Relaxed structures: Fm-3m NaI(110) on P212121 Ag2GeO3(011)

2 cells of NaI(110) on 1 of Ag2GeO3(011), with [1-10] along [100]; the film is strained by +3.1% and −1.5% in the plane and −0.8% along its normal. The learned potential PET-MAD placed the film on the substrate, for up to three pairs of terminations. DFT then relaxed up to 6 Å on each side of the interface, with the rest of the substrate held and the rest of the film rigid, and the same atoms of each slab alone.

The interface (32 Ag, 16 Ge, 16 I, 16 Na and 48 O atoms), relaxed in r2SCAN+rVV10:
128
Lattice="4.6517 0 0 0 12.5717 0 0 0 53.76" pbc="T T F"
Ag 0.369 7.541 7.273
Ag 4.452 2.342 7.383
O 4.19 12.018 7.372
O 0.346 5.507 7.469
O 1.025 9.469 7.479
Ag 2.628 0.513 8.179
Ge 0.158 10.712 8.298
O 3.234 3.901 8.709
Ag 2.474 7.939 8.794
O 1.297 1.929 9.017
Ge 4.406 5.202 9.047
O 3.654 9.905 9.441
O 1.278 11.47 9.498
Ge 2.094 3.227 9.876
O 3.687 6.48 10.017
O 0.919 4.505 10.23
Ag 4.494 0.912 10.415
Ge 2.45 10.635 10.533
Ag 0.422 7.946 10.87
O 2.88 2.669 11.306
O 3.24 11.903 11.444
O 1.734 9.464 11.581
Ag 2.412 6.06 11.894
Ag 1.905 0.744 12.388
Ag 4.231 3.878 12.42
Ag 0.087 11.121 12.878
O 3.964 7.634 13.111
O 0.927 5.254 13.441
O 0.688 2.038 13.566
Ag 2.747 9.226 13.839
Ge 0.106 6.584 14.231
O 3.365 0.169 14.488
Ag 2.239 3.737 14.54
O 1.399 10.704 14.705
Ge 4.545 1.419 14.972
O 1.286 7.519 15.192
O 3.612 5.853 15.398
Ge 2.22 11.954 15.618
O 3.725 2.668 15.886
O 1.039 0.632 16.102
Ag 4.565 9.636 16.05
Ge 2.432 6.789 16.359
Ag 0.421 4.147 16.751
O 3.014 11.335 17.024
O 3.252 8.119 17.149
O 1.638 5.738 17.479
Ag 2.413 2.252 17.712
Ag 4.231 0.058 18.202
Ag 1.905 9.494 18.17
Ag 0.087 7.3 18.66
O 3.964 3.814 18.894
O 0.927 1.433 19.223
O 0.688 10.788 19.349
Ag 2.747 5.405 19.622
Ge 0.106 2.763 20.014
O 3.365 8.92 20.271
Ag 2.239 12.488 20.322
O 1.399 6.884 20.487
Ge 4.545 10.17 20.754
O 1.286 3.699 20.974
O 3.612 2.033 21.18
Ge 2.22 8.133 21.4
O 3.725 11.419 21.668
Ag 4.565 5.815 21.832
O 1.039 9.383 21.884
Ge 2.432 2.968 22.141
Ag 0.421 0.326 22.533
O 3.014 7.514 22.806
O 3.252 4.298 22.932
O 1.638 1.917 23.261
Ag 2.413 11.003 23.494
Ag 1.905 5.674 23.953
Ag 4.231 8.808 23.984
Ag 0.101 3.466 24.504
O 3.944 0.101 24.677
O 0.885 10.248 24.934
O 0.604 6.893 25.122
Ag 2.702 1.666 25.482
Ge 0.071 11.568 25.748
Ag 2.169 8.651 25.924
O 3.275 5.063 26.107
O 1.342 3.095 26.473
Ge 4.447 6.332 26.541
O 1.279 12.434 26.73
O 3.541 10.744 26.805
Ge 2.15 4.4 27.331
O 3.58 7.619 27.342
Ag 4.6 1.852 27.68
O 0.915 5.641 27.745
Ge 2.427 11.663 27.876
Ag 0.329 9.146 28.066
O 3.405 0.266 28.683
O 2.899 4.072 28.831
O 1.626 10.601 28.965
Ag 2.32 7.581 29.27
Ag 2.251 2.007 29.614
Na 0.083 4.821 29.94
Na 0.015 11.519 30.39
I 0.058 7.872 30.894
I 0.119 1.979 31.261
I 2.438 11.248 32.881
I 2.425 5.011 33.008
Na 2.397 8.111 33.234
Na 2.415 1.876 33.372
Na 0.098 5.002 35.201
Na 0.099 11.273 35.213
I 0.086 8.159 35.341
I 0.091 1.829 35.432
Na 2.418 1.851 37.569
I 2.418 4.994 37.569
Na 2.418 8.137 37.569
I 2.418 11.28 37.569
I 0.092 1.851 39.806
Na 0.092 4.994 39.806
I 0.092 8.137 39.806
Na 0.092 11.28 39.806
Na 2.418 1.851 42.043
I 2.418 4.994 42.043
Na 2.418 8.137 42.043
I 2.418 11.28 42.043
I 0.092 1.853 44.235
I 0.092 8.139 44.235
Na 0.097 4.997 44.381
Na 0.097 11.283 44.381
Na 2.416 1.855 46.249
Na 2.416 8.141 46.249
I 2.419 4.996 46.538
I 2.419 11.281 46.538

The strained slab of Fm-3m NaI(110) alone (16 I and 16 Na atoms), relaxed in r2SCAN+rVV10:
32
Lattice="4.6517 0 0 0 12.5717 0 0 0 28.8" pbc="T T F"
I 0.095 8.142 6.546
I 0.102 1.842 6.562
Na 0.099 4.998 6.872
Na 0.095 11.287 6.864
Na 2.429 1.853 8.702
Na 2.419 8.143 8.697
I 2.424 5 8.885
I 2.427 11.284 8.892
I 0.1 1.857 11.047
I 0.101 8.139 11.042
Na 0.099 4.997 11.111
Na 0.1 11.283 11.113
Na 2.427 1.854 13.284
I 2.427 4.997 13.284
Na 2.427 8.139 13.284
I 2.427 11.282 13.284
I 0.101 1.854 15.521
Na 0.101 4.997 15.521
I 0.101 8.139 15.521
Na 0.101 11.282 15.521
Na 2.427 1.854 17.759
I 2.427 4.997 17.759
Na 2.427 8.139 17.759
I 2.427 11.282 17.759
I 0.1 1.856 19.951
I 0.1 8.141 19.951
Na 0.106 4.999 20.097
Na 0.106 11.285 20.097
Na 2.425 1.857 21.965
Na 2.425 8.143 21.965
I 2.428 4.998 22.254
I 2.428 11.284 22.254

The interface (32 Ag, 16 Ge, 16 I, 16 Na and 48 O atoms), relaxed in r2SCAN+rVV10:
128
Lattice="4.6517 0 0 0 12.5717 0 0 0 53.76" pbc="T T F"
Ag 2.517 10.184 6.871
Ag 3.954 7.6 7.074
O 4.1 11.543 7.37
O 0.884 9.113 7.668
O 0.561 5.98 7.876
Ag 2.828 0.493 8.187
Ge 0.13 10.443 8.551
O 3.308 3.965 8.731
O 1.449 1.829 9.036
Ag 2.044 7.371 8.998
Ge 4.471 5.182 9.215
O 1.282 11.32 9.556
O 3.593 9.69 9.655
Ge 2.206 3.157 9.851
O 3.7 6.411 10.249
O 0.992 4.391 10.307
Ag 4.572 0.972 10.426
Ge 2.441 10.584 10.699
Ag 0.354 7.928 11.106
O 2.98 2.631 11.327
O 3.255 11.911 11.48
O 1.649 9.498 11.774
Ag 2.352 5.955 11.968
Ag 1.905 0.744 12.487
Ag 4.231 3.878 12.519
Ag 0.087 11.121 12.978
O 3.964 7.634 13.211
O 0.927 5.254 13.54
O 0.688 2.038 13.666
Ag 2.747 9.226 13.939
Ge 0.106 6.584 14.331
O 3.365 0.169 14.588
Ag 2.239 3.737 14.639
O 1.399 10.704 14.804
Ge 4.545 1.419 15.072
O 1.286 7.519 15.291
O 3.612 5.853 15.498
Ge 2.22 11.954 15.718
O 3.725 2.668 15.985
Ag 4.565 9.636 16.15
O 1.039 0.632 16.201
Ge 2.432 6.789 16.458
Ag 0.421 4.147 16.85
O 3.014 11.335 17.123
O 3.252 8.119 17.249
O 1.638 5.738 17.578
Ag 2.413 2.252 17.811
Ag 4.231 0.058 18.302
Ag 1.905 9.494 18.27
Ag 0.087 7.3 18.76
O 3.964 3.814 18.993
O 0.927 1.433 19.322
O 0.688 10.788 19.448
Ag 2.747 5.405 19.721
Ge 0.106 2.763 20.113
O 3.365 8.92 20.37
Ag 2.239 12.488 20.422
O 1.399 6.884 20.587
Ge 4.545 10.17 20.854
O 1.286 3.699 21.074
O 3.612 2.033 21.28
Ge 2.22 8.133 21.5
O 3.725 11.419 21.767
Ag 4.565 5.815 21.932
O 1.039 9.383 21.984
Ge 2.432 2.968 22.241
Ag 0.421 0.326 22.632
O 3.014 7.514 22.905
O 3.252 4.298 23.031
O 1.638 1.917 23.361
Ag 2.413 11.003 23.594
Ag 1.905 5.674 24.052
Ag 4.231 8.808 24.084
Ag 0.088 3.542 24.589
O 3.929 0.006 24.756
O 0.921 10.188 25.114
O 0.691 6.965 25.238
Ag 2.746 1.664 25.48
Ge 0.101 11.539 25.854
O 3.318 5.193 26.178
Ag 2.247 8.677 26.181
O 1.424 3.155 26.428
Ge 4.515 6.434 26.66
O 1.29 12.501 26.77
O 3.622 10.839 27.056
Ge 2.198 4.445 27.342
O 3.699 7.692 27.531
Ag 4.576 2.069 27.632
O 0.944 5.613 27.829
Ge 2.465 11.857 27.936
Ag 0.419 9.134 28.393
O 3.291 0.601 28.703
O 3.005 3.931 28.772
O 1.636 10.851 29.102
Ag 2.004 2.198 29.788
Na 4.574 5.096 29.887
Ag 0.449 12.424 30.162
Na 2.625 9.772 30.724
I 0.241 7.906 31.237
I 4.594 2.129 31.558
I 2.396 4.914 33.446
I 2.376 11.253 33.355
Na 2.285 1.818 33.743
Na 2.406 7.967 33.653
Na 0.054 4.932 35.61
Na 0.042 11.204 35.636
I 0.002 1.758 35.816
I 0.054 8.093 35.758
Na 2.357 1.784 37.978
I 2.357 4.927 37.978
Na 2.357 8.069 37.978
I 2.357 11.212 37.978
I 0.032 1.784 40.215
Na 0.032 4.927 40.215
I 0.032 8.069 40.215
Na 0.032 11.212 40.215
Na 2.357 1.784 42.452
I 2.357 4.927 42.452
Na 2.357 8.069 42.452
I 2.357 11.212 42.452
I 0.031 1.786 44.644
I 0.031 8.072 44.644
Na 0.036 4.929 44.79
Na 0.036 11.215 44.79
Na 2.356 1.787 46.658
Na 2.356 8.073 46.658
I 2.359 4.928 46.947
I 2.359 11.214 46.947

The interface (32 Ag, 16 Ge, 16 I, 16 Na and 48 O atoms), relaxed in r2SCAN+rVV10:
128
Lattice="4.6517 0 0 0 12.5717 0 0 0 53.76" pbc="T T F"
Ag 2.457 10.081 6.905
Ag 2.413 5.587 7.116
O 4.053 11.432 7.414
O 0.24 5.676 7.495
O 0.853 8.966 7.779
Ag 2.78 0.399 8.218
Ge 0.115 10.334 8.575
O 3.289 3.857 8.709
Ag 2.202 7.644 8.944
O 1.404 1.784 9.053
Ge 4.464 5.141 9.088
O 1.255 11.273 9.564
O 3.593 9.655 9.748
Ge 2.166 3.112 9.857
O 3.684 6.404 10.058
O 1.004 4.438 10.206
Ag 4.549 0.89 10.416
Ge 2.406 10.566 10.723
Ag 0.363 7.872 11.051
O 2.939 2.656 11.343
O 3.227 11.904 11.482
O 1.61 9.481 11.799
Ag 2.386 5.972 11.912
Ag 1.905 0.744 12.466
Ag 4.231 3.878 12.497
Ag 0.087 11.121 12.956
O 3.964 7.634 13.189
O 0.927 5.254 13.518
O 0.688 2.038 13.644
Ag 2.747 9.226 13.917
Ge 0.106 6.584 14.309
O 3.365 0.169 14.566
Ag 2.239 3.737 14.617
O 1.399 10.704 14.782
Ge 4.545 1.419 15.049
O 1.286 7.519 15.269
O 3.612 5.853 15.476
Ge 2.22 11.954 15.696
O 3.725 2.668 15.963
Ag 4.565 9.636 16.128
O 1.039 0.632 16.179
Ge 2.432 6.789 16.436
Ag 0.421 4.147 16.828
O 3.014 11.335 17.101
O 3.252 8.119 17.227
O 1.638 5.738 17.556
Ag 2.413 2.252 17.789
Ag 1.905 9.494 18.248
Ag 4.231 0.058 18.28
Ag 0.087 7.3 18.738
O 3.964 3.814 18.971
O 0.927 1.433 19.3
O 0.688 10.788 19.426
Ag 2.747 5.405 19.699
Ge 0.106 2.763 20.091
O 3.365 8.92 20.348
Ag 2.239 12.488 20.4
O 1.399 6.884 20.564
Ge 4.545 10.17 20.832
O 1.286 3.699 21.052
O 3.612 2.033 21.258
Ge 2.22 8.133 21.478
O 3.725 11.419 21.745
Ag 4.565 5.815 21.91
O 1.039 9.383 21.962
Ge 2.432 2.968 22.219
Ag 0.421 0.326 22.61
O 3.014 7.514 22.883
O 3.252 4.298 23.009
O 1.638 1.917 23.339
Ag 2.413 11.003 23.572
Ag 1.905 5.674 24.03
Ag 4.231 8.808 24.062
Ag 0.123 3.483 24.599
O 3.896 0.023 24.706
O 0.893 10.204 25.079
O 0.745 7.021 25.188
Ag 2.716 1.646 25.492
Ge 0.042 11.539 25.815
O 3.436 5.156 26.159
Ag 2.299 8.659 26.157
O 1.509 3.158 26.524
Ge 4.617 6.42 26.605
O 1.19 12.488 26.782
O 3.519 10.807 26.954
Ge 2.326 4.45 27.386
Ag 4.499 2.167 27.605
O 3.806 7.636 27.564
O 1.107 5.691 27.759
Ge 2.391 11.808 27.912
Ag 0.448 9.165 28.304
O 3.178 0.633 28.559
O 3.162 4.084 28.85
O 1.622 10.772 29.08
Ag 4.117 6.132 29.634
Ag 0.182 0.32 29.868
Na 2.16 3.738 30.8
I 1.802 7.043 31.075
Na 2.083 10.201 31.158
I 2.027 0.775 31.714
I 4.337 3.908 33.311
Na 4.26 6.995 33.438
I 4.348 10.132 33.392
Na 4.381 0.757 33.751
Na 2.022 3.898 35.607
I 1.994 7.023 35.682
Na 2.026 10.143 35.687
I 2.041 0.733 35.846
Na 4.35 0.734 37.958
I 4.35 3.877 37.958
Na 4.35 7.02 37.958
I 4.35 10.163 37.958
I 2.024 0.734 40.196
Na 2.024 3.877 40.196
I 2.024 7.02 40.196
Na 2.024 10.163 40.196
Na 4.35 0.734 42.433
I 4.35 3.877 42.433
Na 4.35 7.02 42.433
I 4.35 10.163 42.433
I 2.024 0.736 44.625
I 2.024 7.022 44.625
Na 2.029 3.88 44.771
Na 2.029 10.166 44.771
Na 4.348 0.738 46.639
Na 4.348 7.024 46.639
I 4.351 3.879 46.928
I 4.351 10.165 46.928
